Relaxed structures from a DFT study of the intrinsic stacking fault on (111) in a random zinc-blende Zn0.833Mg0.167Se alloy

They can include metastable forms and reference structures, such as a clean host or a free molecule. Learned potentials proposed many of the starting structures, and made any amorphous part.

The alloy (Mg12Se72Zn60), relaxed in r2SCAN:
144
Lattice="12.1204 -6.9977 0 0 13.9954 0 -2.0201 1.1663 19.8095" pbc="T T T"
Zn 6.011 -1.166 0.415
Mg 10.088 -1.15 0.373
Zn 0.005 2.256 0.435
Zn 8.067 2.372 0.425
Zn 10.102 5.82 0.435
Mg 2.051 5.853 0.441
Zn 8.051 9.301 0.407
Zn 0.014 9.37 0.425
Zn 4.054 9.358 0.421
Zn 2.021 12.817 0.433
Zn 4.037 2.292 0.466
Zn 6.07 5.85 0.462
Se 5.992 -1.206 2.877
Se 10.19 -1.125 2.918
Se 0.064 2.26 2.887
Se 4.045 2.308 2.926
Se 8.097 2.428 2.879
Se 6.034 5.839 2.924
Se 10.093 5.843 2.905
Se 0.022 9.341 2.895
Se 4.015 9.331 2.888
Se 7.999 9.304 2.868
Se 2.015 12.811 2.902
Se 2.042 5.824 3.003
Mg 10.107 -3.527 3.738
Zn 4.017 -0.021 3.734
Mg 8.074 0.022 3.723
Zn 2.026 3.467 3.738
Zn 6.052 3.503 3.7
Zn 10.137 3.517 3.716
Zn 4.045 7.032 3.746
Zn 8.057 6.997 3.707
Zn 2.023 10.499 3.733
Zn 6.016 10.48 3.727
Zn 0.006 13.955 3.728
Zn 0.047 7.036 3.771
Se 6.069 -3.461 6.199
Se 4.04 -0.016 6.196
Se 1.927 3.437 6.193
Se 6.053 3.42 6.153
Se 10.184 3.45 6.176
Se 0.02 7.005 6.226
Se 4.05 7.102 6.192
Se 8.063 7.067 6.162
Se 2.042 10.512 6.198
Se -0.025 13.963 6.189
Se 10.09 -3.498 6.296
Se 8.108 -0.012 6.276
Zn 4.049 -2.329 7.032
Zn 1.997 1.11 6.99
Zn 6.07 1.124 7.02
Zn -0.018 4.683 7.045
Mg 4.004 4.68 7
Mg 8.102 4.658 7.028
Zn 2.018 8.198 7.03
Zn 6.068 8.224 7.025
Zn 10.093 8.152 7.017
Zn 0.03 11.648 7.02
Zn 8.077 -2.329 7.076
Zn 10.129 1.153 7.057
Se 2.02 1.079 9.442
Se 4.061 -2.337 9.499
Se 8.09 -2.334 9.528
Se 6.138 1.138 9.473
Se 10.117 1.18 9.519
Se 0.002 4.749 9.502
Se 4.02 4.746 9.547
Se 10.025 8.092 9.466
Se 2.013 8.193 9.492
Se 6.05 8.173 9.494
Se 0.007 11.648 9.485
Se 8.063 4.655 9.59
Zn 6.076 -1.164 10.318
Zn 10.093 -1.139 10.342
Mg -0.027 2.321 10.312
Mg 4.057 2.323 10.339
Zn 10.112 5.791 10.328
Zn 0.007 9.339 10.326
Zn 4.03 9.332 10.299
Zn 8.069 9.324 10.284
Zn 2.028 12.785 10.318
Zn 8.107 2.318 10.351
Zn 2.006 5.893 10.354
Zn 6.048 5.858 10.353
Se 8.134 -4.636 12.732
Se 2.042 -1.167 12.79
Se 10.1 -1.151 12.815
Se 6.06 -1.069 12.778
Se 8.099 2.335 12.812
Se 1.985 5.822 12.818
Se 5.987 5.803 12.805
Se 10.195 5.791 12.779
Se 0.001 9.328 12.787
Se 3.967 9.301 12.755
Se 0.005 2.322 12.868
Se 4.039 2.332 12.886
Mg 6.045 -3.478 13.613
Zn 10.107 -3.486 13.615
Zn 0.041 -0.013 13.646
Zn 4.032 0.007 13.649
Zn 8.089 0.019 13.644
Zn 2.017 3.493 13.64
Zn 6.077 3.483 13.631
Zn 10.122 3.489 13.612
Zn -0.007 7.018 13.621
Zn 3.991 6.998 13.607
Mg 8.102 6.977 13.628
Zn 1.998 10.503 13.608
Se 10.007 -3.554 16.069
Se 4.044 -0.016 16.108
Se 8.089 -0.02 16.117
Se 2.025 3.427 16.08
Se 6.157 3.461 16.085
Se 10.118 3.529 16.075
Se 0.011 7.08 16.079
Se 4.039 7.078 16.066
Se 2.017 10.54 16.076
Se -0.009 13.985 16.107
Se 8.061 6.985 16.182
Se 6.034 10.498 16.169
Zn 8.055 -2.358 16.947
Zn 2.017 1.126 16.925
Zn 6.062 1.152 16.916
Zn 10.099 1.215 16.879
Mg -0.036 4.654 16.917
Mg 4.074 4.67 16.934
Zn 10.088 8.138 16.942
Zn 2.037 8.232 16.902
Zn 0.004 11.668 16.929
Zn 4.023 11.668 16.947
Zn 8.118 4.654 16.955
Zn 6.051 8.175 16.969
Se 10.118 1.259 19.333
Se 8.085 -2.427 19.406
Se 4.041 -2.317 19.405
Se 1.994 1.157 19.398
Se 5.959 1.222 19.382
Se 8.081 4.666 19.418
Se 6.064 8.139 19.429
Se 10.103 8.117 19.407
Se 2.107 8.223 19.369
Se 0.014 11.672 19.399
Se -0.006 4.59 19.464
Se 4.009 4.685 19.49

The alloy (Mg12Se72Zn60), relaxed in r2SCAN:
144
Lattice="12.1204 -6.9977 0 0 13.9954 0 0 -2.3326 19.8066" pbc="T T T"
Zn 8.033 -4.662 0.419
Mg 12.103 -4.656 0.406
Zn 6.06 -1.191 0.424
Zn 10.08 -1.11 0.402
Zn 10.079 5.794 0.406
Zn 2.029 5.898 0.442
Zn 0.003 9.318 0.439
Zn 4.033 9.319 0.437
Zn 2.04 12.749 0.4
Mg 4.073 2.325 0.459
Zn 8.111 2.328 0.457
Zn 6.073 5.878 0.452
Se 8.012 -4.702 2.881
Se 2.095 -1.235 2.86
Se 6.068 -1.18 2.893
Se 10.114 -1.062 2.86
Se 8.067 2.331 2.921
Se 12.117 2.348 2.906
Se 0.082 2.37 2.945
Se 6.033 5.841 2.912
Se 10.02 5.803 2.868
Se 2.039 5.853 2.908
Se 4.034 9.316 2.904
Se 4.063 2.316 3.017
Zn 6.037 -3.507 3.722
Mg 10.089 -3.465 3.723
Mg 0.015 -0.04 3.738
Zn 4.052 -0.038 3.74
Zn 8.072 0.001 3.699
Zn 6.073 3.528 3.738
Zn 10.081 3.498 3.709
Zn 0.03 7.022 3.718
Zn 4.04 7.009 3.748
Zn 8.041 6.985 3.734
Zn 2.029 10.467 3.724
Zn 2.067 3.538 3.77
Se 8.071 -0.081 6.149
Se 6.059 -3.511 6.187
Se 3.949 -0.067 6.193
Se 2.043 3.506 6.227
Se 6.074 3.602 6.188
Se 10.084 3.569 6.165
Se 0.079 6.95 6.178
Se 4.061 7.016 6.208
Se 8.093 7.038 6.204
Se 1.993 10.468 6.185
Se 12.114 -7.001 6.296
Se 10.127 -3.508 6.277
Zn 4.016 -2.392 6.993
Zn 8.087 -2.376 7.02
Zn 2.005 1.183 7.043
Mg 6.024 1.182 6.999
Mg 10.117 1.159 7.028
Zn 4.041 4.697 7.029
Zn 8.089 4.725 7.027
Zn 12.113 4.652 7.024
Zn 2.046 8.153 7.02
Zn 6.071 8.173 7.029
Zn 10.102 -5.827 7.073
Zn 0.03 4.651 7.057
Se 4.036 -2.419 9.446
Se 10.112 -5.833 9.526
Se 8.155 -2.359 9.472
Se 2.023 1.249 9.502
Se 6.038 1.249 9.546
Se 12.046 4.593 9.472
Se 0.017 4.679 9.518
Se 4.034 4.694 9.491
Se 8.07 4.677 9.496
Se 2.024 8.154 9.485
Se 6.081 8.164 9.497
Se 10.079 1.159 9.589
Zn 8.098 -4.661 10.314
Zn 12.115 -4.64 10.341
Mg 1.99 -1.175 10.323
Mg 6.074 -1.175 10.339
Zn 10.127 -1.179 10.343
Zn 2.026 5.844 10.319
Zn 6.05 5.836 10.296
Zn 10.09 5.827 10.288
Zn 0.008 9.289 10.333
Zn 4.047 9.287 10.32
Zn 4.025 2.394 10.356
Zn 8.065 2.362 10.356
Se 10.157 5.857 12.737
Se 8.085 -4.569 12.772
Se 10.12 -1.162 12.803
Se 0.001 2.34 12.813
Se 4.002 2.319 12.82
Se 8.001 2.301 12.807
Se 2.022 5.835 12.779
Se 5.988 5.802 12.751
Se 0.092 9.282 12.785
Se 4.065 9.326 12.792
Se 2.021 -1.178 12.881
Se 6.055 -1.17 12.887
Zn 6.059 -3.496 13.647
Zn 10.115 -3.476 13.632
Zn 0.002 0.011 13.636
Zn 8.097 -0.023 13.625
Zn 2.01 3.527 13.607
Zn 6.005 3.501 13.608
Mg 10.118 3.472 13.629
Zn 0.021 6.978 13.62
Zn 4.02 7 13.611
Mg 8.065 7.019 13.608
Zn 2.06 10.476 13.644
Zn 4.036 -0.008 13.651
Se 12.015 -7.051 16.098
Se 6.079 -3.522 16.106
Se 10.117 -3.507 16.099
Se 4.047 -0.078 16.094
Se 8.178 -0.051 16.077
Se 2.02 3.601 16.061
Se 6.047 3.59 16.067
Se 0.011 7.008 16.086
Se 4.038 7.033 16.079
Se 2.008 10.473 16.103
Se 10.072 3.476 16.183
Se 8.052 7.004 16.162
Zn 10.052 -5.821 16.944
Zn 4.044 -2.398 16.91
Zn 8.1 -2.357 16.924
Zn 12.115 -2.301 16.92
Mg 1.985 1.187 16.889
Mg 6.11 1.178 16.918
Zn 12.104 4.62 16.941
Zn 4.036 4.726 16.918
Zn 2.02 8.153 16.922
Zn 10.132 1.142 16.954
Zn 8.066 4.683 16.959
Zn 6.041 8.165 16.951
Se 10.005 -5.772 19.403
Se 4.038 -2.414 19.373
Se 8.052 -2.315 19.396
Se 12.118 -2.32 19.392
Se 10.115 1.135 19.417
Se 2.039 1.263 19.422
Se 4.055 4.681 19.394
Se 8.086 4.678 19.416
Se 2.018 8.109 19.389
Se 6.029 8.155 19.411
Se 0.01 11.569 19.401
Se 6.153 1.225 19.465

The alloy (Mg12Se72Zn60), relaxed in r2SCAN:
144
Lattice="12.1204 -6.9977 0 0 13.9954 0 2.0201 1.1663 19.8076" pbc="T T T"
Zn 12.083 -4.703 0.438
Zn 6.056 -1.172 0.435
Zn 10.051 -1.164 0.416
Zn 4.055 2.245 0.445
Zn 8.09 2.294 0.448
Zn 12.105 2.376 0.402
Zn 10.125 5.833 0.432
Mg 2.006 5.861 0.392
Zn 4.043 9.373 0.425
Zn 8.099 9.365 0.422
Zn 2.022 12.818 0.436
Mg 6.079 5.847 0.454
Se 12.032 -4.699 2.89
Se 6.057 -1.183 2.903
Se 10.034 -1.207 2.877
Se 4.114 2.254 2.895
Se 8.094 2.309 2.911
Se 12.135 2.432 2.86
Se 10.079 5.83 2.903
Se 2.108 5.881 2.934
Se 4.059 9.342 2.895
Se 8.056 9.332 2.891
Se 2.014 12.84 2.905
Se 6.079 5.822 3.013
Zn 10.051 -3.515 3.737
Zn 4.048 -0.044 3.735
Zn 8.06 -0.017 3.73
Mg 12.11 0.031 3.723
Mg 2.031 3.469 3.731
Zn 6.076 3.463 3.739
Zn 10.095 3.503 3.697
Zn 8.092 7.027 3.735
Zn 12.093 6.985 3.71
Zn 2.052 10.514 3.712
Zn 6.062 10.5 3.731
Zn 4.088 7.04 3.78
Se 10.095 3.42 6.148
Se 10.109 -3.46 6.205
Se 4.015 -0.035 6.193
Se 8.081 -0.015 6.192
Se 5.973 3.435 6.195
Se 4.063 7.005 6.233
Se 8.094 7.1 6.185
Se 12.103 7.063 6.165
Se 2.102 10.446 6.173
Se 6.082 10.51 6.197
Se 12.148 -0.01 6.276
Se 2.013 3.498 6.292
Zn 8.087 -2.328 7.031
Zn 6.038 1.109 6.99
Zn 10.109 1.125 7.018
Zn 2.012 1.154 7.017
Zn 4.026 4.68 7.044
Mg 8.048 4.682 7.002
Mg 12.143 4.655 7.03
Zn 6.063 8.197 7.031
Zn 10.109 8.222 7.026
Zn 4.069 11.644 7.021
Zn 12.121 -2.329 7.072
Zn 2.05 8.15 7.058
Se 6.058 1.08 9.442
Se 8.098 -2.337 9.498
Se 12.129 -2.334 9.525
Se 1.942 1.092 9.466
Se 10.176 1.14 9.471
Se 4.043 4.748 9.502
Se 8.057 4.748 9.55
Se 2.037 8.178 9.519
Se 6.054 8.193 9.494
Se 10.088 8.173 9.495
Se 4.045 11.645 9.487
Se 12.101 4.656 9.59
Zn 12.108 -4.671 10.284
Zn 6.065 -1.209 10.316
Zn 10.114 -1.163 10.31
Mg 4.009 2.321 10.312
Mg 8.094 2.323 10.339
Zn 12.147 2.319 10.346
Zn 2.014 5.857 10.338
Zn 4.046 9.337 10.33
Zn 8.07 9.332 10.301
Zn 2.031 12.787 10.33
Zn 6.044 5.894 10.362
Zn 10.086 5.859 10.357
Se 12.175 -4.636 12.731
Se 6.083 -1.162 12.788
Se 10.1 -1.066 12.769
Se 12.143 2.339 12.806
Se 2.022 5.844 12.809
Se 6.023 5.825 12.827
Se 10.027 5.802 12.809
Se 4.043 9.327 12.792
Se 8.009 9.3 12.757
Se 2.118 12.783 12.783
Se 4.042 2.323 12.868
Se 8.077 2.334 12.886
Mg 10.087 -3.472 13.607
Zn 4.08 -0.013 13.647
Zn 8.075 0.009 13.649
Zn 12.131 0.021 13.625
Zn 2.025 3.512 13.619
Zn 6.053 3.493 13.641
Zn 10.119 3.478 13.627
Zn 4.026 7.017 13.631
Zn 8.033 6.998 13.618
Mg 12.145 6.975 13.624
Zn 2.044 10.482 13.624
Zn 6.042 10.509 13.602
Se 4.028 -0.008 16.108
Se 8.09 -0.014 16.109
Se 12.128 -0.016 16.09
Se 1.919 3.448 16.075
Se 6.056 3.423 16.081
Se 10.201 3.448 16.08
Se 4.03 7.08 16.092
Se 8.082 7.082 16.08
Se 2.035 10.518 16.091
Se 6.06 10.554 16.067
Se 10.078 -3.481 16.162
Se 12.108 6.982 16.177
Zn 12.093 -2.331 16.941
Zn 2.007 1.145 16.946
Zn 6.061 1.118 16.923
Zn 10.118 1.139 16.919
Mg 3.999 4.65 16.93
Mg 8.117 4.654 16.916
Zn 1.988 8.204 16.911
Zn 6.061 8.246 16.874
Zn 4.044 11.67 16.928
Zn 8.067 -2.322 16.956
Zn 12.15 4.653 16.956
Zn 10.111 8.195 16.955
Se 6.076 8.261 19.33
Se 8.088 -2.321 19.417
Se 12.133 -2.316 19.402
Se 2.035 1.148 19.413
Se 6.058 1.115 19.395
Se 10.075 1.155 19.392
Se 14.039 1.223 19.377
Se 12.095 4.674 19.418
Se 10.182 8.216 19.408
Se 4.038 11.671 19.396
Se 4.041 4.572 19.481
Se 8.08 4.588 19.463

The alloy (Mg12Se72Zn60), relaxed in r2SCAN:
144
Lattice="12.1204 -6.9977 0 0 13.9954 0 0 -2.3326 19.8092" pbc="T T T"
Zn 4.03 -2.328 0.425
Zn 8.03 -2.335 0.385
Mg 12.101 -2.319 0.418
Zn 2.042 1.129 0.422
Zn 6.083 1.129 0.445
Zn 10.099 1.18 0.427
Mg 4.067 4.681 0.446
Zn 8.113 4.66 0.442
Zn 10.059 8.126 0.382
Zn 2.022 8.218 0.399
Zn 6.047 8.184 0.424
Zn 0.003 11.649 0.398
Se 10.029 -5.88 2.838
Se 7.988 -2.299 2.844
Se 4.017 -2.336 2.893
Se 10.105 1.14 2.902
Se 2.087 1.211 2.88
Se 6.056 1.18 2.917
Se 8.088 4.662 2.902
Se 2.044 8.158 2.874
Se 6.047 8.167 2.896
Se 0.006 11.56 2.856
Se 0.073 4.7 2.959
Se 4.065 4.699 2.992
Zn 6.028 -3.5 3.714
Mg 10.072 -3.49 3.721
Mg 0.009 -0.031 3.718
Zn 4.043 -0.011 3.717
Zn 8.064 -0.004 3.696
Zn 6.079 3.518 3.732
Zn 10.092 3.477 3.702
Zn 0.039 7.022 3.737
Zn 8.046 6.985 3.731
Zn 2.024 10.461 3.714
Zn 2.067 3.515 3.768
Zn 4.045 7.027 3.762
Se 6.063 -3.511 6.184
Se 3.947 -0.059 6.178
Se 8.081 -0.089 6.15
Se 2.044 3.487 6.227
Se 6.072 3.593 6.186
Se 10.083 3.571 6.16
Se 0.093 6.958 6.197
Se 4.06 7.025 6.225
Se 8.085 7.036 6.206
Se 1.995 10.472 6.181
Se 12.111 -6.994 6.284
Se 10.132 -3.519 6.276
Zn 4.021 -2.385 6.982
Zn 8.093 -2.382 7.02
Mg 6.03 1.173 6.991
Mg 10.122 1.163 7.027
Zn 0.035 4.649 7.049
Zn 4.039 4.695 7.022
Zn 8.085 4.72 7.026
Zn 12.113 4.657 7.012
Zn 2.051 8.166 7.042
Zn 6.071 8.177 7.041
Zn 10.097 -5.835 7.078
Zn 2.004 1.172 7.053
Se 4.04 -2.417 9.436
Se 10.111 -5.835 9.529
Se 8.161 -2.362 9.471
Se 2.023 1.244 9.506
Se 6.04 1.246 9.542
Se 12.043 4.594 9.463
Se 0.02 4.677 9.512
Se 4.033 4.693 9.486
Se 8.067 4.673 9.493
Se 2.026 8.158 9.501
Se 6.083 8.165 9.507
Se 10.081 1.159 9.59
Zn 8.1 -4.661 10.322
Zn 12.115 -4.639 10.338
Mg 1.991 -1.182 10.315
Mg 6.078 -1.177 10.334
Zn 10.132 -1.179 10.342
Zn 2.027 5.841 10.321
Zn 6.048 5.833 10.296
Zn 10.087 5.822 10.284
Zn 0.006 9.295 10.337
Zn 4.051 9.294 10.326
Zn 4.027 2.393 10.351
Zn 8.065 2.359 10.358
Se 10.15 5.856 12.731
Se 8.084 -4.566 12.781
Se 10.125 -1.162 12.802
Se 0 2.345 12.809
Se 4.001 2.323 12.815
Se 8.005 2.305 12.811
Se 2.021 5.833 12.781
Se 5.985 5.801 12.751
Se 0.093 9.294 12.79
Se 4.065 9.339 12.798
Se 2.022 -1.175 12.871
Se 6.062 -1.169 12.881
Zn 10.116 -3.476 13.637
Zn -0.001 0.012 13.615
Zn 4.04 -0.008 13.635
Zn 8.102 -0.022 13.622
Zn 2.009 3.524 13.615
Zn 6.005 3.499 13.61
Mg 10.119 3.478 13.642
Zn 0.023 6.988 13.616
Zn 4.018 7.008 13.6
Mg 8.061 7.019 13.608
Zn 6.059 -3.489 13.66
Zn 2.061 10.488 13.656
Se 12.009 -7.051 16.07
Se 6.078 -3.514 16.122
Se 10.119 -3.516 16.106
Se 4.053 -0.077 16.074
Se 8.19 -0.056 16.074
Se 2.015 3.588 16.072
Se 6.04 3.578 16.071
Se 0.016 7.025 16.081
Se 4.032 7.046 16.065
Se 2.013 10.497 16.119
Se 10.079 3.488 16.199
Se 8.043 6.996 16.163
Zn 10.054 -5.84 16.932
Zn 4.05 -2.375 16.932
Zn 8.107 -2.359 16.927
Zn 12.111 -2.284 16.901
Mg 1.982 1.155 16.872
Mg 6.115 1.158 16.908
Zn 4.031 4.741 16.892
Zn 2.023 8.173 16.917
Zn 6.036 8.166 16.945
Zn 10.133 1.151 16.951
Zn 12.109 4.647 16.954
Zn 8.056 4.675 16.959
Se 10.017 -5.873 19.387
Se 4.062 -2.345 19.402
Se 8.097 -2.341 19.396
Se 2.026 1.096 19.404
Se 10.109 1.164 19.409
Se 8.037 4.642 19.412
Se 4.031 4.749 19.355
Se 0.003 4.755 19.362
Se 2.025 8.195 19.379
Se 6.024 8.167 19.401
Se 0 11.657 19.419
Se 6.145 1.115 19.453

The alloy (Mg12Se72Zn60), relaxed in r2SCAN:
144
Lattice="12.1204 -6.9977 0 0 13.9954 0 2.0201 1.1663 19.8066" pbc="T T T"
Zn 8.049 -2.344 0.419
Mg 12.073 -2.335 0.411
Zn 2.029 1.092 0.419
Zn 6.085 1.121 0.437
Zn 10.078 1.187 0.39
Mg 4.086 4.685 0.436
Zn 12.125 4.67 0.429
Zn 10.073 8.141 0.409
Zn 2.039 8.23 0.383
Zn 6.054 8.193 0.416
Zn 4.038 11.671 0.418
Zn 8.117 4.66 0.464
Se 10.009 1.198 2.848
Se 2.099 8.2 2.849
Se 12.042 -2.375 2.944
Se 8.067 -2.332 2.892
Se 2.026 1.056 2.875
Se 6.04 1.156 2.905
Se 12.127 4.64 2.901
Se 8.084 4.687 2.929
Se 6.081 8.193 2.885
Se 10.1 8.161 2.879
Se 4.063 11.654 2.883
Se 4.105 4.724 2.975
Zn 4.046 -0.041 3.728
Zn 8.05 -0.008 3.723
Mg 12.111 0.038 3.724
Zn 6.078 3.485 3.735
Zn 10.09 3.494 3.697
Zn 8.085 7.031 3.709
Zn 12.1 6.974 3.703
Zn 4.087 7.053 3.749
Zn 2.058 10.501 3.706
Zn 6.067 10.504 3.728
Zn 10.044 -3.526 3.756
Mg 2.029 3.458 3.757
Se 10.097 -3.467 6.224
Se 4.015 -0.029 6.192
Se 8.086 -0.016 6.191
Se 5.975 3.434 6.194
Se 10.1 3.411 6.151
Se 4.061 7.005 6.211
Se 8.078 7.1 6.165
Se 12.095 7.071 6.162
Se 2.109 10.448 6.172
Se 6.079 10.516 6.198
Se 12.158 -0.01 6.279
Se 2.012 3.496 6.315
Zn 8.081 -2.326 7.041
Zn 2.009 1.149 7.024
Zn 6.044 1.108 6.992
Zn 10.116 1.119 7.023
Zn 4.03 4.684 7.041
Mg 8.053 4.682 6.987
Mg 12.146 4.659 7.018
Zn 6.053 8.2 7.024
Zn 10.093 8.212 7.03
Zn 4.069 11.652 7.025
Zn 12.115 -2.331 7.074
Zn 2.056 8.154 7.059
Se 6.059 1.082 9.443
Se 8.097 -2.333 9.506
Se 12.128 -2.333 9.529
Se 1.942 1.091 9.472
Se 10.179 1.137 9.474
Se 8.061 4.749 9.538
Se 4.045 4.752 9.498
Se 2.041 8.178 9.518
Se 6.052 8.193 9.485
Se 10.084 8.168 9.496
Se 4.045 11.651 9.49
Se 12.103 4.656 9.584
Zn 12.104 -4.672 10.282
Zn 6.064 -1.205 10.324
Zn 10.116 -1.163 10.321
Mg 4.01 2.325 10.31
Mg 8.097 2.327 10.334
Zn 12.15 2.32 10.343
Zn 2.014 5.857 10.337
Zn 4.048 9.341 10.326
Zn 8.066 9.332 10.297
Zn 2.028 12.787 10.336
Zn 6.048 5.894 10.353
Zn 10.087 5.854 10.357
Se 12.171 -4.639 12.73
Se 6.08 -1.161 12.795
Se 10.102 -1.069 12.779
Se 12.145 2.336 12.803
Se 2.021 5.843 12.807
Se 6.023 5.822 12.817
Se 10.025 5.799 12.81
Se 4.041 9.329 12.787
Se 8.001 9.297 12.752
Se 2.113 12.788 12.789
Se 4.043 2.326 12.867
Se 8.08 2.332 12.882
Mg 10.078 -3.481 13.604
Zn 12.136 0.021 13.634
Zn 2.021 3.511 13.615
Zn 6.058 3.493 13.638
Zn 10.123 3.474 13.626
Zn 4.029 7.019 13.619
Zn 8.028 6.996 13.613
Mg 12.138 6.976 13.634
Zn 2.043 10.484 13.62
Zn 6.037 10.508 13.605
Zn 4.078 -0.008 13.65
Zn 8.076 0.009 13.652
Se 4.03 0.005 16.113
Se 8.095 -0.015 16.112
Se 12.143 -0.017 16.102
Se 6.073 3.429 16.078
Se 10.217 3.44 16.078
Se 1.914 3.451 16.071
Se 4.037 7.083 16.078
Se 8.067 7.078 16.074
Se 2.038 10.524 16.086
Se 6.053 10.551 16.07
Se 10.058 -3.505 16.157
Se 12.096 6.99 16.191
Zn 8.061 -2.326 16.947
Zn 12.068 -2.345 16.917
Zn 2.002 1.15 16.945
Zn 6.069 1.127 16.922
Zn 10.125 1.131 16.918
Mg 4.004 4.653 16.898
Mg 8.142 4.656 16.907
Zn 2.014 8.211 16.907
Zn 6.056 8.242 16.883
Zn 4.04 11.681 16.919
Zn 12.158 4.658 16.953
Zn 10.083 8.175 16.972
Se 6.061 8.251 19.342
Se 12.026 -2.383 19.367
Se 8.058 -2.321 19.403
Se 10.111 1.139 19.386
Se 2.006 1.158 19.407
Se 6.083 1.153 19.389
Se 4.048 4.584 19.438
Se 12.137 4.678 19.411
Se 10.071 8.143 19.429
Se 2.026 8.252 19.37
Se 4.04 11.71 19.382
Se 8.179 4.609 19.452

The alloy (Mg12Se72Zn60), relaxed in r2SCAN:
144
Lattice="12.1204 -6.9977 0 0 13.9954 0 -2.0201 1.1663 19.8077" pbc="T T T"
Zn 8.035 -2.353 0.38
Zn 4.03 -2.326 0.426
Zn 2.026 1.113 0.443
Zn 6.068 1.133 0.408
Zn 10.118 1.19 0.396
Mg -0.019 4.679 0.425
Zn 10.078 8.117 0.394
Zn 2.02 8.223 0.398
Zn 6.048 8.188 0.413
Zn 0.009 11.668 0.412
Mg 4.068 4.678 0.473
Zn 8.121 4.656 0.461
Se 8.007 -2.383 2.835
Se 2.001 1.157 2.911
Se 5.971 1.194 2.863
Se 10.179 1.197 2.858
Se 8.095 4.643 2.927
Se 10.105 8.063 2.857
Se 2.042 8.194 2.873
Se 6.056 8.163 2.881
Se 0.027 11.653 2.88
Se 4.027 11.666 2.895
Se 0.057 4.719 2.966
Se 4.035 4.693 3.027
Mg 10.094 -3.534 3.74
Zn 4.009 -0.009 3.729
Mg 8.072 0.011 3.701
Zn 6.06 3.489 3.723
Zn 10.147 3.5 3.713
Zn 0.05 7.047 3.745
Zn 8.065 6.986 3.701
Zn 4.039 7.053 3.738
Zn 2.028 10.502 3.727
Zn 6.023 10.481 3.724
Zn 0.002 13.956 3.721
Zn 2.017 3.479 3.764
Se 6.066 -3.458 6.2
Se 4.043 -0.015 6.196
Se 1.924 3.43 6.216
Se 6.069 3.405 6.173
Se 10.194 3.447 6.176
Se 0.026 7.004 6.208
Se 4.039 7.115 6.188
Se 8.055 7.074 6.161
Se 2.04 10.518 6.197
Se -0.029 13.967 6.187
Se 10.086 -3.497 6.299
Se 8.121 -0.019 6.261
Zn 4.047 -2.327 7.034
Zn 1.998 1.102 7
Zn 6.082 1.108 7.024
Zn -0.02 4.686 7.044
Mg 4.013 4.684 6.978
Mg 8.113 4.662 7.022
Zn 2.01 8.206 7.033
Zn 6.06 8.227 7.029
Zn 10.087 8.153 7.019
Zn 0.031 11.654 7.025
Zn 8.074 -2.331 7.077
Zn 10.136 1.15 7.052
Se 2.018 1.078 9.449
Se 4.059 -2.336 9.501
Se 8.087 -2.333 9.529
Se 6.141 1.132 9.475
Se 10.118 1.179 9.512
Se 4.02 4.749 9.534
Se 0 4.753 9.501
Se 10.022 8.092 9.467
Se 2.009 8.194 9.492
Se 6.046 8.173 9.495
Se 0.005 11.652 9.489
Se 8.063 4.658 9.587
Zn 6.074 -1.166 10.324
Zn 10.092 -1.139 10.339
Mg -0.031 2.325 10.311
Mg 4.059 2.327 10.33
Zn 8.109 2.32 10.342
Zn 10.109 5.793 10.333
Zn 0.003 9.341 10.324
Zn 4.027 9.332 10.298
Zn 8.066 9.324 10.284
Zn 2.027 12.786 10.326
Zn 2.008 5.891 10.35
Zn 6.045 5.856 10.355
Se 8.132 -4.639 12.731
Se 2.045 -1.164 12.797
Se 10.101 -1.154 12.808
Se 6.062 -1.071 12.783
Se 8.104 2.335 12.803
Se 1.985 5.82 12.814
Se 5.986 5.801 12.809
Se 10.195 5.791 12.785
Se 0 9.329 12.783
Se 3.965 9.299 12.753
Se 0.004 2.324 12.868
Se 4.043 2.331 12.88
Mg 6.042 -3.481 13.612
Zn 10.103 -3.486 13.614
Zn 0.041 -0.01 13.647
Zn 8.094 0.02 13.636
Zn 2.02 3.491 13.636
Zn 6.083 3.476 13.625
Zn 10.123 3.488 13.616
Zn -0.009 7.018 13.614
Zn 3.987 6.997 13.611
Mg 8.1 6.976 13.634
Zn 1.997 10.503 13.604
Zn 4.038 0.01 13.658
Se 9.994 -3.547 16.069
Se 4.054 -0.011 16.12
Se 8.098 -0.019 16.105
Se 2.034 3.425 16.076
Se 6.17 3.444 16.079
Se 10.115 3.527 16.08
Se -0.002 7.08 16.071
Se 4.022 7.083 16.073
Se 2.008 10.543 16.069
Se -0.01 13.993 16.109
Se 8.057 6.992 16.191
Se 6.022 10.495 16.167
Zn 8.036 -2.344 16.932
Zn 2.021 1.124 16.924
Zn 6.087 1.138 16.928
Zn 10.094 1.212 16.89
Mg -0.035 4.651 16.891
Mg 4.095 4.664 16.907
Zn 8.115 4.658 16.948
Zn 10.089 8.148 16.94
Zn 2.009 8.237 16.898
Zn -0.001 11.674 16.919
Zn 4.013 11.668 16.938
Zn 6.04 8.175 16.969
Se 10.114 1.249 19.347
Se 8.005 -2.385 19.387
Se 2.026 1.151 19.393
Se 6.081 1.153 19.399
Se 0.01 4.585 19.428
Se 8.098 4.677 19.407
Se 6.026 8.14 19.425
Se 2.009 8.242 19.362
Se 10.102 8.157 19.401
Se 0.001 11.699 19.382
Se 4.001 11.668 19.391
Se 4.127 4.628 19.451
